Relaxed surfaces of Sc5GeS5 (C2/m)

Miller indices refer to the conventional cell with roughly a = 11.8 Å, b = 5.3 Å, c = 7.4 Å, beta = 108.3°. A slab's termination, or an adsorbate's site, needn't be the most stable one. Unless it was free, the lattice is the bulk crystal's, which may come from another functional.

A (010) slab (3 Ge, 15 S and 15 Sc atoms), relaxed in RPBE:
33
Lattice="7.5271 0 0 3.7551 11.2981 0 0 0 20.222" pbc="T T F"
Ge 1.878 5.649 7.242
S 5.641 5.649 7.157
S 1.787 1.969 7.431
S 5.702 1.958 7.414
S 5.581 9.34 7.414
S 9.495 9.329 7.431
Sc 0 0 7.539
Sc 3.759 3.751 7.579
Sc 7.485 3.813 7.601
Sc 3.797 7.485 7.601
Sc 7.523 7.547 7.579
Ge 0 0 10.111
S 3.764 0 10.111
Sc 1.927 1.825 10.111
Sc 5.576 1.839 10.111
S 3.75 3.742 10.111
S 7.537 3.756 10.111
Sc 1.878 5.649 10.111
S 3.745 7.542 10.111
S 7.532 7.556 10.111
Sc 5.706 9.459 10.111
Sc 9.355 9.473 10.111
Sc 3.759 3.751 12.643
Sc 7.485 3.813 12.621
Sc 3.797 7.485 12.621
Sc 7.523 7.547 12.643
Sc 0 0 12.684
S 1.787 1.969 12.791
S 5.702 1.958 12.808
S 5.581 9.34 12.808
S 9.495 9.329 12.791
Ge 1.878 5.649 12.98
S 5.641 5.649 13.065

A (010) slab with N added as an adsorbate (3 Ge, 1 N, 15 S and 15 Sc atoms), relaxed in RPBE with the first 22 atoms held:
34
Lattice="7.5271 0 0 3.7551 11.2981 0 0 0 20.222" pbc="T T F"
S 5.641 5.649 5.907
Ge 1.878 5.649 5.992
S 1.787 1.969 6.181
S 5.702 1.958 6.164
S 5.581 9.34 6.164
S 9.495 9.329 6.181
Sc 0 0 6.289
Sc 3.759 3.751 6.329
Sc 7.523 7.547 6.329
Sc 7.485 3.813 6.351
Sc 3.797 7.485 6.351
Ge 0 0 8.861
S 3.764 0 8.861
Sc 1.927 1.825 8.861
Sc 5.576 1.839 8.861
S 3.75 3.742 8.861
S 7.537 3.756 8.861
Sc 1.878 5.649 8.861
S 3.745 7.542 8.861
S 7.532 7.556 8.861
Sc 5.706 9.459 8.861
Sc 9.355 9.473 8.861
Sc 7.434 0.034 11.44
S 1.816 1.684 11.371
Sc 3.899 7.55 11.372
Sc 7.401 7.611 11.398
S 9.489 9.329 11.493
S 5.733 1.991 11.581
Sc 3.603 3.761 11.616
Sc 7.697 3.768 11.578
S 5.59 9.411 11.556
Ge 9.396 5.922 11.819
S 5.657 5.72 11.906
N 1.902 4.191 12.584

A (010) slab with N added as an adsorbate (3 Ge, 1 N, 15 S and 15 Sc atoms), relaxed in RPBE with the first 22 atoms held:
34
Lattice="7.5271 0 0 3.7551 11.2981 0 0 0 20.222" pbc="T T F"
S 5.641 5.649 5.907
Ge 1.878 5.649 5.992
S 1.787 1.969 6.181
S 5.702 1.958 6.164
S 5.581 9.34 6.164
S 9.495 9.329 6.181
Sc 0 0 6.289
Sc 3.759 3.751 6.329
Sc 7.523 7.547 6.329
Sc 7.485 3.813 6.351
Sc 3.797 7.485 6.351
Ge 0 0 8.861
S 3.764 0 8.861
Sc 1.927 1.825 8.861
Sc 5.576 1.839 8.861
S 3.75 3.742 8.861
S 7.537 3.756 8.861
Sc 1.878 5.649 8.861
S 3.745 7.542 8.861
S 7.532 7.556 8.861
Sc 5.706 9.459 8.861
Sc 9.355 9.473 8.861
N 9.404 5.651 10.923
Sc 3.598 3.965 11.417
Sc 7.638 3.96 11.39
Sc 3.643 7.339 11.389
Sc 7.691 7.329 11.417
Sc 3.756 11.296 11.436
S 1.821 2.015 11.5
S 5.783 2.062 11.499
S 5.495 9.239 11.498
S 9.461 9.282 11.501
S 5.642 5.65 11.721
Ge 1.878 5.647 12.926

A (010) slab with H added as an adsorbate (3 Ge, 1 H, 15 S and 15 Sc atoms), relaxed in RPBE with the first 22 atoms held:
34
Lattice="7.5271 0 0 3.7551 11.2981 0 0 0 20.222" pbc="T T F"
S 5.641 5.649 5.907
Ge 1.878 5.649 5.992
S 1.787 1.969 6.181
S 5.702 1.958 6.164
S 5.581 9.34 6.164
S 9.495 9.329 6.181
Sc 0 0 6.289
Sc 3.759 3.751 6.329
Sc 7.523 7.547 6.329
Sc 7.485 3.813 6.351
Sc 3.797 7.485 6.351
Ge 0 0 8.861
S 3.764 0 8.861
Sc 1.927 1.825 8.861
Sc 5.576 1.839 8.861
S 3.75 3.742 8.861
S 7.537 3.756 8.861
Sc 1.878 5.649 8.861
S 3.745 7.542 8.861
S 7.532 7.556 8.861
Sc 5.706 9.459 8.861
Sc 9.355 9.473 8.861
Sc 0.016 0.017 11.427
Sc 3.841 3.745 11.362
Sc 7.5 3.802 11.364
Sc 3.821 7.532 11.372
Sc 7.5 7.636 11.365
S 1.823 1.979 11.544
S 9.504 9.363 11.547
S 5.72 1.969 11.565
S 5.588 9.371 11.578
Ge 1.906 5.72 11.771
S 5.664 5.677 11.783
H 8.697 4.707 12.832

A (010) slab with H added as an adsorbate (3 Ge, 1 H, 15 S and 15 Sc atoms), relaxed in RPBE with the first 22 atoms held:
34
Lattice="7.5271 0 0 3.7551 11.2981 0 0 0 20.222" pbc="T T F"
S 5.641 5.649 5.907
Ge 1.878 5.649 5.992
S 1.787 1.969 6.181
S 5.702 1.958 6.164
S 5.581 9.34 6.164
S 9.495 9.329 6.181
Sc 0 0 6.289
Sc 3.759 3.751 6.329
Sc 7.523 7.547 6.329
Sc 7.485 3.813 6.351
Sc 3.797 7.485 6.351
Ge 0 0 8.861
S 3.764 0 8.861
Sc 1.927 1.825 8.861
Sc 5.576 1.839 8.861
S 3.75 3.742 8.861
S 7.537 3.756 8.861
Sc 1.878 5.649 8.861
S 3.745 7.542 8.861
S 7.532 7.556 8.861
Sc 5.706 9.459 8.861
Sc 9.355 9.473 8.861
Sc 7.404 3.82 11.335
Sc 3.814 7.569 11.34
Sc 7.524 0.011 11.43
Sc 3.751 3.73 11.395
Sc 7.49 7.594 11.402
S 9.488 9.363 11.548
S 1.739 2 11.552
S 5.663 1.963 11.553
S 5.596 9.382 11.573
S 5.611 5.679 11.793
Ge 9.369 5.719 11.75
H 2.616 4.715 12.81

A (010) slab with H added as an adsorbate (3 Ge, 1 H, 15 S and 15 Sc atoms), relaxed in RPBE with the first 22 atoms held:
34
Lattice="7.5271 0 0 3.7551 11.2981 0 0 0 20.222" pbc="T T F"
S 5.641 5.649 5.907
Ge 1.878 5.649 5.992
S 1.787 1.969 6.181
S 5.702 1.958 6.164
S 5.581 9.34 6.164
S 9.495 9.329 6.181
Sc 0 0 6.289
Sc 3.759 3.751 6.329
Sc 7.523 7.547 6.329
Sc 7.485 3.813 6.351
Sc 3.797 7.485 6.351
Ge 0 0 8.861
S 3.764 0 8.861
Sc 1.927 1.825 8.861
Sc 5.576 1.839 8.861
S 3.75 3.742 8.861
S 7.537 3.756 8.861
Sc 1.878 5.649 8.861
S 3.745 7.542 8.861
S 7.532 7.556 8.861
Sc 5.706 9.459 8.861
Sc 9.355 9.473 8.861
Sc 3.762 3.753 11.403
Sc 7.48 3.814 11.386
Sc 3.802 7.484 11.386
Sc 7.52 7.545 11.403
S 1.806 2.009 11.5
S 5.677 1.995 11.507
S 5.605 9.303 11.507
S 9.477 9.289 11.5
Sc 0 0 11.672
Ge 1.878 5.649 11.696
S 5.641 5.649 11.828
H 0 0 13.505

A (010) slab with OH added as an adsorbate (3 Ge, 1 H, 1 O, 15 S and 15 Sc atoms), relaxed in RPBE with the first 22 atoms held:
35
Lattice="7.5271 0 0 3.7551 11.2981 0 0 0 20.222" pbc="T T F"
S 5.641 5.649 5.907
Ge 1.878 5.649 5.992
S 1.787 1.969 6.181
S 5.702 1.958 6.164
S 5.581 9.34 6.164
S 9.495 9.329 6.181
Sc 0 0 6.289
Sc 3.759 3.751 6.329
Sc 7.523 7.547 6.329
Sc 7.485 3.813 6.351
Sc 3.797 7.485 6.351
Ge 0 0 8.861
S 3.764 0 8.861
Sc 1.927 1.825 8.861
Sc 5.576 1.839 8.861
S 3.75 3.742 8.861
S 7.537 3.756 8.861
Sc 1.878 5.649 8.861
S 3.745 7.542 8.861
S 7.532 7.556 8.861
Sc 5.706 9.459 8.861
Sc 9.355 9.473 8.861
Sc 3.762 3.764 11.397
Sc 7.482 3.819 11.374
Sc 3.8 7.479 11.375
Sc 7.521 7.534 11.397
S 1.811 2.02 11.491
S 5.675 2.007 11.498
S 5.607 9.291 11.498
S 9.471 9.278 11.491
Ge 1.877 5.649 11.716
Sc 0 -0.001 11.811
S 5.641 5.649 11.837
O 7.525 0.002 13.673
H 7.509 0.025 14.635

A (010) slab (3 Ge, 15 S and 15 Sc atoms), relaxed in RPBE with the first 22 atoms held:
33
Lattice="7.5271 0 0 3.7551 11.2981 0 0 0 20.222" pbc="T T F"
S 5.641 5.649 5.907
Ge 1.878 5.649 5.992
S 1.787 1.969 6.181
S 5.702 1.958 6.164
S 5.581 9.34 6.164
S 9.495 9.329 6.181
Sc 0 0 6.289
Sc 3.759 3.751 6.329
Sc 7.523 7.547 6.329
Sc 7.485 3.813 6.351
Sc 3.797 7.485 6.351
Ge 0 0 8.861
S 3.764 0 8.861
Sc 1.927 1.825 8.861
Sc 5.576 1.839 8.861
S 3.75 3.742 8.861
S 7.537 3.756 8.861
Sc 1.878 5.649 8.861
S 3.745 7.542 8.861
S 7.532 7.556 8.861
Sc 5.706 9.459 8.861
Sc 9.355 9.473 8.861
Sc 0 -0.001 11.433
Sc 3.758 3.751 11.393
Sc 7.484 3.814 11.371
Sc 3.798 7.484 11.371
Sc 7.524 7.547 11.393
S 1.787 1.968 11.539
S 9.495 9.33 11.539
S 5.701 1.959 11.56
S 5.581 9.34 11.56
Ge 1.877 5.649 11.733
S 5.641 5.649 11.81

A (001) slab (4 Ge, 20 S and 20 Sc atoms), relaxed in r2SCAN+rVV10:
44
Lattice="6.4201 0 0 -2.1438 9.5672 0 0 0 28.9649" pbc="T T F"
S 2.043 1.955 7.467
S 5.296 0.407 8.583
Sc 0.128 2.799 8.58
S 1.002 5.379 8.567
Sc 1.969 7.734 8.814
Sc 3.172 1.491 9.539
S 4.357 3.842 9.775
S -0.043 8.587 9.868
Sc -0.952 6.142 9.971
Ge 3.239 7.159 10.944
Sc 6.37 0.02 10.972
Ge 1.084 2.387 10.953
Sc 2.177 4.77 10.953
S 4.213 0.987 12.061
Sc 5.378 3.302 12.201
S 0.018 5.729 12.215
Sc 1.126 8.137 12.247
Sc 2.131 1.915 13.345
S 3.237 4.291 13.29
S -1.043 9.076 13.304
Sc 4.268 6.704 13.381
S -0.011 2.848 14.473
S 2.157 7.672 14.492
Sc 4.298 3.815 15.584
Sc 0.015 8.605 15.62
S 3.189 1.444 15.661
S -1.092 6.229 15.675
Sc 1.019 2.383 16.717
S 2.127 4.791 16.75
Sc 3.188 7.217 16.764
S -2.067 9.532 16.904
Sc 4.34 0.932 17.993
Ge 5.327 3.361 18.021
Sc -0.031 5.75 18.012
Ge 1.062 8.132 18.012
Sc 3.098 4.377 18.994
S 2.189 1.932 19.097
S 4.209 6.678 19.19
Sc -1.026 9.029 19.426
Sc 0.177 2.785 20.151
S 5.414 0.545 20.382
S 1.143 5.14 20.398
Sc 2.018 7.721 20.385
S 0.103 8.564 21.498

A (110) slab (6 Ge, 30 S and 30 Sc atoms), relaxed in r2SCAN+rVV10:
66
Lattice="7.4095 0 0 3.692 12.298 0 0 0 29.1211" pbc="T T F"
Sc 3.692 11.865 7.705
S 5.555 10.456 8.219
S 3.719 4.332 8.315
S 7.405 4.265 8.337
S 9.273 10.447 8.251
Sc 1.918 2.921 9.198
Sc 5.5 2.899 9.2
Sc 7.385 8.937 9.214
Sc 3.758 8.908 9.276
S 3.702 1.068 9.705
Ge 7.428 1.087 9.7
S 5.568 7.229 9.718
Ge 9.267 7.207 9.657
Sc 7.381 5.603 10.507
Sc 3.735 5.602 10.555
Sc 5.603 11.752 10.626
Sc 9.203 11.788 10.597
S 3.67 10.104 11.447
S 7.415 10.085 11.416
S 5.574 3.939 11.451
S 1.83 3.952 11.451
Sc 7.419 2.201 12.213
Sc 9.251 8.33 12.184
S 1.857 0.534 12.97
S 5.587 0.512 12.98
S 7.431 6.641 12.976
S 3.699 6.664 12.976
Sc 1.903 4.991 13.827
Sc 5.518 5.023 13.801
Sc 3.751 11.142 13.827
Sc 7.36 11.18 13.798
Ge 9.254 9.491 14.542
S 3.705 3.348 14.568
Ge 7.411 3.355 14.579
S 5.55 9.499 14.553
Sc 1.895 1.666 15.323
Sc 5.504 1.704 15.294
Sc 3.738 7.824 15.32
Sc 7.353 7.855 15.294
S 7.386 0.036 16.141
S 5.557 6.182 16.145
S 9.234 6.205 16.145
S 3.707 0.015 16.151
Sc 7.414 4.516 16.937
Sc 9.246 10.645 16.908
S 5.585 2.743 17.674
S 1.841 2.762 17.705
S 3.682 8.908 17.67
S 7.426 8.894 17.67
Sc 3.653 1.094 18.495
Sc 7.462 1.058 18.524
Sc 5.521 7.244 18.566
Sc 9.284 7.244 18.614
S 3.688 5.617 19.403
S 5.554 11.778 19.416
Ge 9.237 11.759 19.421
Ge 7.398 5.64 19.464
Sc 5.497 3.939 19.845
Sc 1.871 3.909 19.907
Sc 3.756 9.947 19.921
Sc 7.338 9.925 19.923
S 5.536 8.514 20.806
S 9.26 8.581 20.784
S 3.701 2.39 20.902
S 7.393 2.4 20.87
Sc 5.564 0.982 21.416

A (13-1) slab (7 Ge, 35 S and 35 Sc atoms), relaxed in r2SCAN+rVV10 with the first 28 atoms held:
77
Lattice="11.112 0 0 2.4736 11.4668 0 0 0 26.7723" pbc="T T F"
S 3.706 0.459 11.418
Sc 4.903 6.144 11.425
Sc 3.071 3.004 11.705
S 4.307 8.647 11.701
S 2.472 5.467 11.98
Sc 3.709 11.2 11.98
S 0.637 2.287 12.259
Sc 1.873 7.93 12.255
Sc 11.153 4.79 12.535
S 12.35 10.475 12.542
Ge 10.498 7.334 12.827
S 8.647 4.192 13.113
Sc 9.843 9.877 13.12
S 6.774 0.913 13.396
Sc 8.011 6.737 13.4
Sc 6.176 3.467 13.675
S 7.412 9.2 13.675
Sc 4.34 0.197 13.95
S 5.578 6.021 13.954
S 3.705 2.742 14.237
Sc 4.982 8.524 14.23
Ge 4.327 11.067 14.522
Sc 1.198 2.144 14.815
S 2.475 7.926 14.808
S 11.714 4.647 15.091
Sc 12.952 10.471 15.095
S 9.879 1.467 15.37
Sc 11.116 7.2 15.37
Ge 9.225 7.786 7.515
Sc 9.557 5.301 7.653
S 7.292 4.511 7.98
S 5.449 1.166 8.236
Sc 8.308 10.118 8.271
S 5.965 9.48 8.373
Sc 6.772 7.026 8.495
Sc 4.896 3.733 8.682
S 4.363 6.294 8.818
Sc 3.073 0.539 9.025
S 2.456 3.013 9.098
Ge 3.035 11.333 9.204
Sc 3.66 8.754 9.301
S 12.354 8.217 9.733
Sc 11.155 2.351 9.863
S 10.486 4.911 9.913
S 8.666 1.717 10.125
Sc 11.815 10.698 10.147
Sc 9.928 7.525 10.217
S 9.303 10.044 10.543
Sc 8.053 4.186 10.564
Sc 6.233 1.068 10.82
S 7.426 6.767 10.876
Ge 5.565 3.601 11.126
S 10.519 9.749 15.638
Sc 9.267 3.941 15.656
Sc 7.487 0.811 15.862
S 8.625 6.513 15.914
Ge 6.768 3.342 16.219
S 4.919 0.131 16.525
Sc 6.105 5.904 16.647
S 5.463 8.401 16.826
Sc 4.294 2.683 16.974
Sc 4.836 10.917 16.992
S 3.683 5.18 17.246
Sc 3.047 7.673 17.219
S 1.875 1.996 17.362
Sc 1.187 4.506 17.508
S 2.514 10.169 17.645
Ge 11.769 7.035 18.09
Sc 11.16 9.593 18.067
S 9.876 4.005 18.208
S 8.175 0.665 18.419
Sc 9.157 6.538 18.371
Sc 7.441 3.245 18.692
Sc 8.38 11.443 18.805
S 6.917 5.67 19.043
S 8.902 9.045 19.096
S 5.163 2.241 19.38

A (201) slab (6 Ge, 30 S and 30 Sc atoms), relaxed in r2SCAN+rVV10:
66
Lattice="10.4795 0 0 -2.6199 10.7987 0 0 0 26.3511" pbc="T T F"
S 7.86 3.453 7.468
S 0.108 5.811 8.083
S 5.134 5.81 8.091
Sc 7.86 5.675 8.222
Sc 2.621 6.052 8.384
S 7.866 8.274 8.444
S 2.618 8.411 8.537
Sc -0.048 8.231 8.909
Sc 5.294 8.229 8.917
Ge 2.619 0.035 9.156
Ge 7.863 0.001 9.157
Sc 7.859 10.697 9.473
Sc 2.623 10.779 9.508
Sc 7.866 2.578 9.729
S 0.042 2.503 9.996
S 5.2 2.539 10.01
Sc 2.619 2.421 10.16
S 2.619 5.019 10.608
Sc 0.005 5.085 10.612
Sc 5.236 5.103 10.626
S 7.861 5.07 10.628
S -0.011 7.612 11.286
S 5.253 7.623 11.298
Sc -0.002 10.117 11.888
Sc 5.243 10.167 11.871
S 2.623 10.173 11.952
S 7.858 10.159 11.953
S 7.86 1.926 12.4
Sc -0.029 1.887 12.588
S 2.62 1.864 12.582
Sc 5.269 1.897 12.599
Ge -0.001 4.443 13.17
Sc 2.62 4.448 13.176
Sc 7.86 4.448 13.176
Ge 5.24 4.453 13.182
Sc -0.029 6.999 13.752
S 2.62 7.032 13.769
Sc 5.269 7.009 13.763
S 7.86 6.97 13.951
S -0.003 9.521 14.399
S 5.242 9.536 14.398
Sc 7.856 9.528 14.48
Sc 2.621 9.578 14.463
S -0.013 1.273 15.053
S 5.25 1.284 15.065
Sc 0.004 3.793 15.726
Sc 5.235 3.811 15.739
S 7.858 3.826 15.724
S 2.621 3.877 15.744
Sc 2.621 6.475 16.191
S 0.039 6.357 16.341
S 5.197 6.393 16.355
Sc 7.853 6.318 16.623
Sc -0.003 8.916 16.843
Sc 5.24 8.998 16.879
Ge 2.62 8.861 17.195
Ge 7.857 8.896 17.194
Sc -0.054 0.667 17.434
Sc 5.288 0.665 17.443
S 2.622 0.485 17.814
S 7.853 0.622 17.907
Sc 2.619 2.844 17.967
Sc 7.859 3.221 18.129
S 0.106 3.086 18.26
S 5.132 3.085 18.268
S 7.859 5.443 18.883

A (110) slab (3 Ge, 15 S and 15 Sc atoms), relaxed in r2SCAN+rVV10 with the first 11 atoms held:
33
Lattice="6.4201 0 0 -2.1305 7.0966 0 0 0 28.3195" pbc="T T F"
S 1.098 2.26 12.19
S 0.044 5.848 12.201
Sc 3.242 1.032 12.991
Sc 2.168 4.482 12.974
S 4.286 3.227 13.759
Ge 3.221 6.776 13.759
Sc -0.017 1.973 14.544
Sc -1.09 5.423 14.527
S 2.107 0.607 15.317
S 1.053 4.195 15.328
Sc 2.151 6.455 16.129
S 3.318 2.938 7.529
S 2.311 6.493 7.52
Sc 5.232 1.611 8.348
Sc 4.207 5.094 8.339
Ge 1.073 0.328 8.902
S 0.01 3.861 8.906
Sc 1.036 6.068 9.637
Sc 2.08 2.601 9.682
S 4.226 1.227 10.631
S 3.149 4.836 10.63
Sc 0.033 0.004 11.349
S 5.391 1.62 16.904
S 4.329 5.19 16.882
Sc 1.111 0.375 17.719
Sc 0.051 3.835 17.711
S 2.125 2.564 18.618
Ge 1.083 6.125 18.599
Sc 4.311 1.361 19.105
Sc 3.266 4.764 19.058
S 5.235 3.498 20.134
S 4.135 7.046 20.109
Sc -0.387 5.712 20.607
